Relaxed structures: P-3m1 MgI2(0001) on I4/m Ga2Te5(100)

4 cells of MgI2(0001) on 1 of Ga2Te5(100), with [1-100] along [001]; the film is strained by −3.5% and −4.7% in the plane and +2.3% along its normal. The learned potential PET-MAD placed the film on the substrate, for up to three pairs of terminations. DFT then relaxed up to 6 Å on each side of the interface, with the rest of the substrate held and the rest of the film rigid, and the same atoms of each slab alone.

The interface (12 Ga, 24 I, 12 Mg and 30 Te atoms), relaxed in r2SCAN+rVV10:
78
Lattice="6.8613 0 0 0 8.0161 0 0 0 57.6" pbc="T T F"
Te 6.859 6.47 6.981
Te 3.429 1.285 7.062
Ga 1.668 7.83 8.388
Ga 5.191 7.83 8.389
Te 3.432 3.82 8.666
Te 6.86 1.382 9.774
Te 3.429 6.614 9.986
Te 0 5.334 10.936
Te 3.429 2.45 11.077
Te 0 0 12.424
Ga 1.715 4.008 12.424
Ga 5.146 4.008 12.424
Te 3.431 5.493 13.788
Te 0 2.644 13.909
Te 3.431 1.364 14.948
Te 0 6.531 15.069
Ga 1.715 0 16.432
Ga 5.146 0 16.432
Te 3.431 4.008 16.432
Te 0 1.485 17.796
Te 3.431 6.652 17.917
Te 0 5.372 18.956
Te 3.431 2.523 19.077
Te 0 0 20.44
Ga 1.715 4.008 20.44
Ga 5.146 4.008 20.44
Te 3.431 5.493 21.804
Te 0 2.644 21.925
Te 3.431 1.364 22.964
Te 0 6.531 23.085
Ga 1.715 0 24.448
Ga 5.146 0 24.448
Te 3.431 4.008 24.448
Te 6.86 1.534 25.822
Te 3.43 6.685 25.942
Te 6.855 5.404 26.868
Te 3.427 2.597 27.089
Te 6.856 0.166 28.226
Ga 1.754 4.171 28.459
Ga 5.091 4.18 28.463
Te 6.851 2.711 29.807
Te 3.415 5.578 29.833
I 1.258 0.933 33.253
I 4.67 2.956 33.256
I 1.238 4.952 33.255
I 4.693 6.976 33.271
Mg 5.817 0.955 34.987
Mg 2.388 2.947 34.979
Mg 5.818 4.957 34.984
Mg 2.386 6.956 34.985
I 3.522 0.947 36.711
I 0.095 2.95 36.705
I 3.523 4.954 36.704
I 0.096 6.96 36.712
I 1.211 0.934 40.283
I 4.642 2.938 40.283
I 1.211 4.942 40.283
I 4.642 6.946 40.283
Mg 5.783 0.935 42.004
Mg 2.352 2.939 42.004
Mg 5.783 4.943 42.004
Mg 2.352 6.947 42.004
I 3.493 0.934 43.724
I 0.062 2.938 43.724
I 3.493 4.942 43.724
I 0.062 6.946 43.724
I 1.196 0.929 47.261
I 4.627 2.933 47.261
I 1.196 4.937 47.261
I 4.627 6.941 47.261
Mg 5.766 0.929 48.973
Mg 2.335 2.933 48.973
Mg 5.766 4.937 48.973
Mg 2.335 6.941 48.973
I 3.477 0.929 50.687
I 0.046 2.933 50.687
I 3.477 4.937 50.687
I 0.046 6.941 50.687

The strained slab of P-3m1 MgI2(0001) alone (24 I and 12 Mg atoms), relaxed in r2SCAN+rVV10:
36
Lattice="6.8613 0 0 0 8.0161 0 0 0 30.72" pbc="T T F"
I 1.218 0.916 6.678
I 4.651 2.921 6.679
I 1.217 4.924 6.678
I 4.651 6.928 6.679
Mg 5.792 0.918 8.395
Mg 2.358 2.922 8.392
Mg 5.789 4.926 8.395
Mg 2.358 6.929 8.393
I 3.498 0.916 10.107
I 0.069 2.923 10.109
I 3.496 4.925 10.111
I 0.069 6.928 10.107
I 1.198 0.919 13.639
I 4.629 2.924 13.639
I 1.198 4.928 13.639
I 4.629 6.931 13.639
Mg 5.769 0.921 15.359
Mg 2.339 2.925 15.359
Mg 5.769 4.929 15.359
Mg 2.339 6.933 15.359
I 3.48 0.92 17.079
I 0.049 2.924 17.079
I 3.48 4.928 17.079
I 0.049 6.932 17.079
I 1.183 0.915 20.616
I 4.614 2.919 20.616
I 1.183 4.923 20.616
I 4.614 6.927 20.616
Mg 5.753 0.915 22.329
Mg 2.322 2.919 22.329
Mg 5.753 4.923 22.329
Mg 2.322 6.927 22.329
I 3.464 0.914 24.042
I 0.033 2.918 24.042
I 3.464 4.923 24.042
I 0.033 6.926 24.042
